Relaxed point defects in K2CaCu2Ge2Se6 (C2)

Each is one defect in a periodic cell, named by the atoms that it adds and removes. Nearby atoms may have rearranged, and its site needn't be the most stable one. Unless it was free, the lattice is the bulk crystal's, which may come from another functional.

Se in place of one Ge atom (Ca4Cu8Ge7K8Se25, charge -2), loosely relaxed in r2SCAN:
52
Lattice="0 11.9283 0 -5.7449 5.9642 8.6772 8.0209 5.9642 8.6503" pbc="T T T"
Ca 0.04 3.609 0.05
Cu 0.104 7.908 1.212
Se 0.887 10.101 1.304
Se 1.321 1.859 1.831
Se 1.146 5.907 1.887
K 2.288 3.824 4.211
K 2.271 8.046 4.234
K -0.927 9.904 4.208
K -0.945 13.911 4.164
Se 3.383 5.92 6.57
Se -0.011 7.886 6.749
Se -3.42 9.92 6.706
Se 0.019 11.878 6.708
Se -3.366 13.818 6.703
Se -0.012 15.896 6.695
Se 3.546 9.847 6.812
Se -3.461 5.867 6.871
Se 3.495 13.876 6.864
Cu 1.163 13.903 7.24
Cu 4.838 7.828 7.319
Cu -2.328 7.896 7.323
Ge 1.168 5.915 7.404
Ge -2.265 11.859 7.425
Ge 4.643 11.872 7.48
Ca 1.166 9.912 8.616
Ca -2.298 15.846 8.65
Ca 4.696 16.08 8.76
Se 6.126 6.763 9.18
Ge 1.086 17.794 9.85
Ge -2.318 11.87 9.862
Ge 4.588 11.929 9.898
Cu 1.081 13.821 10.053
Cu -2.158 8.041 10.19
Cu 4.333 8.082 10.219
Se -1.222 13.866 10.543
Se 5.792 13.877 10.503
Se 2.26 15.808 10.472
Se 2.04 7.924 10.589
Se -0.994 10.053 10.622
Se 2.311 11.867 10.613
Se -1.153 17.821 10.607
Se 5.713 10.001 10.673
Se 5.175 17.807 11.252
K 3.616 13.887 12.957
K 0.11 15.725 13.033
K 3.403 9.859 13.07
K -0.084 19.855 13.087
Se 1.367 13.672 15.24
Se 1.163 17.741 15.441
Se 1.156 21.789 15.451
Cu 2.322 19.774 15.826
Ge 2.409 11.571 16.644

Se in place of one Ge atom (Ca4Cu8Ge7K8Se25, charge -4), loosely relaxed in r2SCAN:
52
Lattice="0 11.9283 0 -5.7449 5.9642 8.6772 8.0209 5.9642 8.6503" pbc="T T T"
Se 1.032 8.638 1.429
Se 1.319 1.997 1.899
Se 1.105 5.407 1.897
Se 1.211 11.232 1.876
K -1.005 9.921 3.915
K -1.06 13.746 4.075
K 2.338 7.892 4.23
K 2.336 3.775 4.382
Se -3.356 13.858 6.524
Se -3.419 9.963 6.644
Se 3.394 5.901 6.686
Se 0.083 7.9 6.678
Se 3.288 10.046 6.659
Se -0.046 11.843 6.701
Se -0.094 15.884 6.742
Se -3.513 6.05 6.804
Se 3.437 13.894 6.863
Cu -2.235 7.965 7.136
Cu 4.45 8.013 7.097
Cu 1.09 13.886 7.196
Ge 1.134 5.887 7.42
Ge -2.334 11.927 7.391
Ge 4.527 11.888 7.537
Ca 1.076 9.872 8.628
Ca 4.729 15.921 8.696
Ca -2.577 16.021 8.693
Cu 7.511 12.828 9.399
Ge -2.421 11.923 9.843
Ge 1.106 17.856 9.864
Ge 4.407 11.809 9.952
Cu 4.448 7.88 10.084
Cu 1.115 13.877 10.142
Cu -2.137 8.12 10.176
Se 5.729 17.907 10.342
Se -1.201 13.919 10.474
Se 2.151 7.929 10.582
Se 5.628 9.867 10.554
Se -1.028 10.125 10.627
Se 2.14 11.798 10.647
Se 2.289 15.883 10.55
Se -1.129 17.934 10.628
Se 5.585 13.69 10.653
K -0.032 16.038 12.998
K 3.342 13.892 13.076
K 3.48 10.045 13.164
K 0.11 20.095 13.219
Se 0.932 13.968 15.099
Se 1.215 22.054 15.556
Se 1.137 18.026 15.791
Cu 2.658 20.391 16.381
Ge 2.188 12.117 16.965
Ca 2.191 15.473 17.166

Se in place of one Ge atom (Ca4Cu8Ge7K8Se25, charge +1, atomic moments summing to 0.8 μB), relaxed in r2SCAN:
52
Lattice="0 11.9283 0 -5.7449 5.9642 8.6772 8.0209 5.9642 8.6503" pbc="T T T"
Cu -0.059 7.693 1.377
Se 0.013 11.846 1.412
Se 1.279 2.131 1.74
Se 1.177 9.606 1.743
Se 1.218 5.814 1.99
K 2.3 7.926 4.347
K -1.14 9.802 4.281
K -1.101 13.91 4.266
K 2.346 3.838 4.361
Se 3.395 5.878 6.707
Se -3.478 9.943 6.695
Se 3.423 9.901 6.716
Se -0.028 11.858 6.675
Se -0.023 15.894 6.7
Se -0.031 7.87 6.79
Se -3.41 13.835 6.754
Se 3.424 13.801 6.751
Se -3.494 5.903 6.871
Cu 1.106 13.877 7.228
Cu -2.345 7.941 7.283
Cu 4.524 7.883 7.279
Ge 1.134 5.904 7.438
Ge 4.574 11.849 7.437
Ge -2.286 11.861 7.417
Ca 1.147 9.901 8.62
Ca 4.494 15.788 8.632
Ca -2.218 15.809 8.651
Ge -2.283 11.857 9.849
Ge 4.528 11.833 9.859
Ge 1.135 17.828 9.863
Cu -2.192 7.947 10.066
Cu 4.552 7.91 10.055
Cu 1.166 13.872 10.059
Se 2.247 7.886 10.542
Se 5.665 13.788 10.543
Se 5.564 17.811 10.545
Se 5.728 9.91 10.561
Se -1.068 9.958 10.597
Se 2.279 11.842 10.614
Se -1.152 13.817 10.555
Se 2.297 15.892 10.605
Se -1.117 17.829 10.63
K 3.44 9.833 13.024
K 3.412 13.88 13.024
K -0.003 15.761 13.011
K -0.002 19.918 13.016
Se 1.088 17.86 15.35
Se 1.128 21.844 15.549
Se 1.112 13.816 15.6
Cu 2.304 19.82 15.948
Ge 2.272 11.865 16.181
Ca 2.262 15.967 17.274

Se in place of one Ge atom (Ca4Cu8Ge7K8Se25, charge -1, atomic moments summing to 0.7 μB), relaxed in r2SCAN:
52
Lattice="0 11.9283 0 -5.7449 5.9642 8.6772 8.0209 5.9642 8.6503" pbc="T T T"
Cu 0.122 7.969 1.243
Se 0.92 10.186 1.354
Se 1.303 2.064 1.879
Se 1.123 5.892 1.85
K 2.256 8.058 4.232
K -0.958 9.886 4.231
K -1.003 13.944 4.24
K 2.339 3.923 4.333
Se 3.402 5.954 6.628
Se -3.432 9.912 6.691
Se 0.025 11.872 6.706
Se -3.363 13.809 6.725
Se -0.011 15.912 6.717
Se 0.004 7.898 6.762
Se 3.551 9.836 6.815
Se -3.447 5.856 6.909
Se 3.48 13.879 6.862
Cu 1.148 13.906 7.244
Cu 4.88 7.848 7.305
Cu -2.312 7.895 7.257
Ge 1.17 5.93 7.419
Ge -2.257 11.84 7.408
Ge 4.625 11.872 7.462
Ca 1.189 9.922 8.623
Ca -2.28 15.8 8.671
Ca 4.679 16.074 8.775
Se 6.22 6.789 9.161
Ge -2.342 11.835 9.837
Ge 4.599 11.929 9.881
Ge 1.1 17.814 9.855
Cu 1.087 13.823 10.05
Cu -2.226 7.948 10.181
Cu 4.347 8.07 10.217
Se 5.801 13.877 10.501
Se 2.242 15.824 10.492
Se 2.049 7.932 10.604
Se -1.053 9.975 10.598
Se 2.328 11.873 10.612
Se -1.212 13.797 10.56
Se -1.146 17.79 10.628
Se 5.718 9.996 10.651
Se 5.222 17.833 11.207
K 3.632 13.877 12.939
K 0.09 15.685 13.023
K 3.406 9.873 13.08
K -0.08 19.847 13.084
Se 1.377 13.618 15.167
Se 1.133 17.737 15.377
Se 1.157 21.71 15.49
Cu 2.346 19.713 15.851
Ge 2.39 11.519 16.586
Ca 2.196 15.591 17.228

Se in place of one Ge atom (Ca4Cu8Ge7K8Se25, charge -3, atomic moments summing to 0.7 μB), relaxed in r2SCAN:
52
Lattice="0 11.9283 0 -5.7449 5.9642 8.6772 8.0209 5.9642 8.6503" pbc="T T T"
Se 0.989 8.737 1.417
Se 1.317 2.063 1.84
Se 1.16 11.302 1.772
Se 1.15 5.53 1.928
K -1.044 9.973 3.876
K -1.048 13.744 4.028
K 2.264 7.873 4.235
K 2.322 3.768 4.364
Se -3.307 13.865 6.54
Se -3.424 9.985 6.631
Se 3.361 5.889 6.675
Se 0.026 7.886 6.72
Se 3.339 9.995 6.668
Se -0.021 11.831 6.666
Se 3.42 13.852 6.82
Se -0.112 15.884 6.76
Se -3.592 6.054 6.875
Cu -2.294 7.965 7.202
Cu 4.47 7.957 7.172
Cu 1.078 13.885 7.185
Ge 1.11 5.885 7.441
Ge -2.294 11.919 7.389
Ge 4.526 11.873 7.54
Ca 1.101 9.868 8.619
Ca 4.652 15.87 8.65
Ca -2.532 16.006 8.727
Cu 7.499 12.863 9.373
Ge -2.362 11.902 9.842
Ge 1.113 17.852 9.889
Cu 4.457 7.935 9.993
Ge 4.391 11.824 9.957
Se 5.787 17.98 10.091
Cu -2.126 8.076 10.163
Cu 1.113 13.887 10.152
Se -1.206 13.906 10.512
Se 2.184 7.921 10.585
Se 5.633 9.905 10.575
Se -1.011 10.09 10.621
Se 5.579 13.71 10.635
Se 2.304 15.886 10.58
Se 2.132 11.806 10.657
Se -1.113 17.901 10.688
K 3.336 13.866 13.097
K 0.018 15.913 13.062
K 3.477 10.006 13.15
K 0.098 20.041 13.19
Se 1.011 13.903 15.35
Se 1.196 22.022 15.549
Se 1.13 18.034 15.776
Cu 2.702 20.413 16.365
Ge 2.108 12.032 16.893
Ca 2.258 15.639 17.24

One interstitial K atom (Ca10Cu20Ge20K21Se60, charge +1), relaxed in r2SCAN:
131
Lattice="4.5794 -11.9283 8.6571 -4.5794 -11.9283 -8.6571 12.6278 5.9642 -8.6907" pbc="T T T"
Ge 8.008 -6.038 -16.121
K 10.337 -10.084 -13.016
K 6.777 -8.152 -13.013
K 6.777 -3.9 -12.996
K 10.334 -1.987 -13.021
Se 7.977 -6.039 -10.66
Se 8.024 -13.946 -10.621
Se 4.553 -12.01 -10.625
Se 11.451 -12.03 -10.625
Se 8.051 -10.018 -10.585
Se 4.556 -7.993 -10.582
Se 11.494 -7.995 -10.647
Se 11.503 -4.07 -10.642
Se 8.023 -2.017 -10.603
Se 11.444 -0.062 -10.635
Se 1.161 -10.018 -10.53
Se 4.578 -4.051 -10.549
Cu -1.163 -10.001 -10.079
Cu 5.724 -10.004 -10.102
Cu 9.17 -4.032 -10.124
Ge 2.293 -11.999 -9.873
Ge 9.178 -11.999 -9.901
Ge 5.702 -6.032 -9.893
Ge 9.178 -0.059 -9.897
Ca 5.761 -13.97 -8.695
Ca 12.633 -13.965 -8.668
Ca 2.289 -7.999 -8.655
Ca 9.189 -8.004 -8.716
Ca 5.737 -2.031 -8.68
Ge 9.182 -11.986 -7.482
Ge 5.756 -6.027 -7.47
Ge 12.626 -6.021 -7.495
Ge 9.171 -0.077 -7.476
Ge 2.352 -11.996 -7.449
Cu 9.198 -15.954 -7.264
Cu 5.786 -9.982 -7.266
Cu 12.642 -9.979 -7.275
Cu 9.207 -4.027 -7.265
Cu 12.638 1.907 -7.253
Cu 2.325 -15.958 -7.247
Cu -1.126 -9.999 -7.224
Cu 2.323 -4.031 -7.245
Se 6.875 -15.983 -6.802
Se 3.499 -13.955 -6.758
Se 10.344 -13.936 -6.778
Se 3.466 -10.007 -6.797
Se 10.317 -10.004 -6.826
Se 6.935 -7.972 -6.778
Se 10.363 -6.043 -6.769
Se 6.884 -4.047 -6.812
Se 3.469 -2.015 -6.753
Se 10.358 -2.018 -6.782
Se 10.308 1.901 -6.818
Se 10.34 -17.97 -6.708
Se -3.437 -13.956 -6.699
Se 0.074 -12.001 -6.689
Se 6.924 -11.999 -6.738
Se -3.457 -10.035 -6.707
Se 0.014 -7.982 -6.737
Se 3.494 -6.041 -6.722
Se 6.915 -0.083 -6.723
K 8.005 -14.031 -4.361
K 11.468 -8.079 -4.365
K 11.47 -3.977 -4.362
K 4.583 -20.021 -4.342
K 4.618 -15.926 -4.334
K 1.276 -14.117 -4.333
K -2.288 -12.002 -4.327
K 1.267 -9.861 -4.35
K 8.039 -9.935 -4.348
K 4.633 -8.071 -4.339
K 4.596 -3.964 -4.339
K 8.035 -2.129 -4.349
K 8.007 1.978 -4.342
Se 5.7 -17.989 -1.961
Se 2.287 -12.008 -1.983
Se 9.141 -12.011 -1.975
Se 5.709 -6.04 -1.961
Se 12.581 -6.046 -1.983
Se 2.267 -19.916 -1.906
Se 2.319 -15.992 -1.869
Se 5.709 -13.939 -1.937
Se 5.754 -10.018 -1.896
Se 12.623 -10.017 -1.916
Se 2.288 -7.97 -1.914
Se 9.156 -7.978 -1.942
Se 16.041 -7.976 -1.923
Se 9.193 -4.053 -1.907
Se 16.073 -4.052 -1.889
Se 2.311 -4.045 -1.867
Se 5.71 -2.019 -1.914
Se 2.259 -0.084 -1.923
Cu 13.739 -4.038 -1.452
Cu -0.007 -15.99 -1.421
Cu 6.833 -15.966 -1.432
Cu 3.431 -9.993 -1.433
Cu 10.297 -9.997 -1.445
Cu -0.015 -4.029 -1.415
Cu 6.869 -4.033 -1.439
Ge 3.445 -17.973 -1.208
Ge 0.039 -12 -1.226
Ge 6.882 -11.995 -1.221
Ge 3.453 -6.023 -1.207
Ge 10.319 -6.031 -1.233
Ca 3.46 -13.964 -0.004
Ca -0.008 -7.999 -0.026
Ca 6.89 -8.005 -0.013
Ca 13.74 -8.001 -0.027
Ca 3.447 -2.041 0.018
Ge 3.441 -17.95 1.212
Ge 6.879 -11.995 1.202
Ge 3.453 -6.035 1.213
Ge 10.317 -6.032 1.191
Cu 3.465 -9.993 1.417
Cu 10.341 -9.994 1.406
Se 1.175 -17.947 1.945
Se 4.581 -15.981 1.882
Se 1.164 -13.932 1.894
Se 1.133 -10.011 1.854
Se 8.017 -10.021 1.869
Se 4.617 -7.983 1.918
Se 11.485 -7.978 1.906
Se 1.178 -6.066 1.936
Se 8.059 -6.042 1.942
Se 4.577 -4.052 1.894
Se 4.618 -12.007 1.951
K 2.292 -15.856 4.329
K 5.736 -14.046 4.328
K 5.736 -9.941 4.33
K 2.294 -8.126 4.326
Ge 4.576 -11.992 7.462

One K vacancy (Ca10Cu20Ge20K19Se60, charge -1), relaxed in r2SCAN:
129
Lattice="4.5794 -11.9283 8.6571 -4.5794 -11.9283 -8.6571 12.6278 5.9642 -8.6907" pbc="T T T"
Ge 8.013 -6.015 -16.201
K 9.991 -2.294 -13.071
K 10.295 -9.89 -13.039
K 6.899 -7.775 -13.009
Se 11.433 -11.983 -10.689
Se 11.403 -0.114 -10.667
Se 8.023 -13.927 -10.614
Se 4.563 -12.007 -10.621
Se 8.038 -9.991 -10.583
Se 4.591 -7.959 -10.55
Se 11.453 -7.978 -10.599
Se 11.476 -4.039 -10.574
Se 7.954 -2.009 -10.562
Se 1.164 -10.014 -10.534
Se 8.027 -6.005 -10.521
Se 4.607 -4.054 -10.413
Cu -1.175 -10.003 -10.091
Cu 5.722 -9.994 -10.099
Cu 9.157 -3.974 -10.046
Ge 2.303 -11.991 -9.872
Ge 9.178 -11.965 -9.908
Ge 9.149 -0.087 -9.883
Ge 5.769 -6.015 -9.822
Ca 5.766 -13.955 -8.674
Ca 9.17 -8.001 -8.66
Ca 12.605 -2.027 -8.702
Ca 2.3 -7.993 -8.644
Ca 5.758 -2.046 -8.596
Ge 9.23 -12.019 -7.485
Ge 12.63 -6.023 -7.481
Ge 9.198 -0.036 -7.46
Ge 2.314 -12.003 -7.448
Ge 5.745 -6.061 -7.406
Cu 9.209 -15.903 -7.301
Cu -1.117 -10.041 -7.306
Cu 12.656 -9.978 -7.276
Cu 12.651 1.944 -7.266
Cu 2.32 -15.964 -7.239
Cu 5.799 -10.05 -7.206
Cu 2.332 -4.038 -7.24
Cu 9.198 -4.027 -7.25
Se -3.439 -10.023 -6.93
Se 10.337 -17.936 -6.84
Se 6.89 -15.967 -6.799
Se 3.481 -13.954 -6.759
Se -3.431 -13.916 -6.775
Se 10.427 -13.942 -6.81
Se 3.458 -10.032 -6.782
Se 10.331 -10.019 -6.809
Se 10.348 -2.004 -6.761
Se 10.335 1.94 -6.787
Se 6.979 -12.059 -6.691
Se 0.052 -12.023 -6.707
Se -0.013 -8.002 -6.75
Se 6.919 -8.013 -6.701
Se 3.476 -6.057 -6.66
Se 10.376 -6.035 -6.716
Se 6.882 -4.082 -6.715
Se 3.456 -2.009 -6.713
Se 6.941 -0.054 -6.682
K 4.611 -20.026 -4.356
K 4.64 -15.874 -4.352
K 11.483 -8.091 -4.363
K 11.476 -3.956 -4.356
K 8.379 -14.224 -4.307
K 1.154 -14.064 -4.335
K 8.058 -9.996 -4.325
K 1.114 -9.899 -4.339
K 4.598 -8.115 -4.322
K 4.577 -3.971 -4.319
K 8.038 -2.113 -4.341
K 8.079 2.033 -4.33
Se 2.28 -19.907 -1.985
Se 5.706 -17.985 -1.975
Se 5.744 -13.952 -1.955
Se 2.244 -12.004 -1.97
Se 16.025 -8.005 -2.013
Se 5.698 -6.044 -1.962
Se 12.58 -6.034 -1.998
Se 16.066 -4.079 -1.998
Se 2.26 -0.095 -2.013
Se 2.312 -15.985 -1.907
Se 9.162 -12.017 -1.923
Se 5.751 -10.026 -1.877
Se 12.625 -10.019 -1.91
Se 2.273 -7.983 -1.914
Se 9.154 -7.971 -1.946
Se 2.28 -4.061 -1.88
Se 9.188 -4.043 -1.895
Se 5.717 -2.012 -1.926
Cu 13.75 -4.021 -1.462
Cu -0.016 -15.956 -1.432
Cu 6.86 -15.981 -1.408
Cu 3.419 -10.003 -1.428
Cu 10.301 -9.99 -1.443
Cu -0.057 -4.059 -1.426
Cu 6.86 -4.034 -1.436
Ge 3.441 -17.97 -1.243
Ge -0.019 -11.983 -1.214
Ge 6.89 -12.009 -1.221
Ge 3.433 -6.029 -1.217
Ge 10.325 -6.024 -1.239
Ca -0.011 -19.939 -0.09
Ca 13.779 -8.002 -0.058
Ca 3.451 -13.968 -0.037
Ca 6.892 -7.996 -0.015
Ca 3.426 -2.022 -0.022
Ge 3.428 -17.977 1.18
Ge 6.875 -11.998 1.2
Ge 3.438 -6.026 1.204
Ge 10.342 -6.018 1.185
Cu 3.462 -9.988 1.418
Cu 10.345 -9.991 1.41
Se 4.575 -15.998 1.838
Se 1.16 -17.978 1.891
Se 1.185 -13.932 1.909
Se 4.609 -12.009 1.936
Se 1.134 -10.004 1.868
Se 8.015 -10.016 1.86
Se 4.614 -7.971 1.906
Se 11.502 -7.977 1.881
Se 1.174 -6.038 1.944
Se 8.078 -6.04 1.938
Se 4.57 -4.044 1.864
K 2.275 -15.972 4.297
K 5.706 -14.075 4.302
K 5.734 -9.94 4.3
K 2.284 -8.075 4.312
Ge 4.57 -12.02 7.388
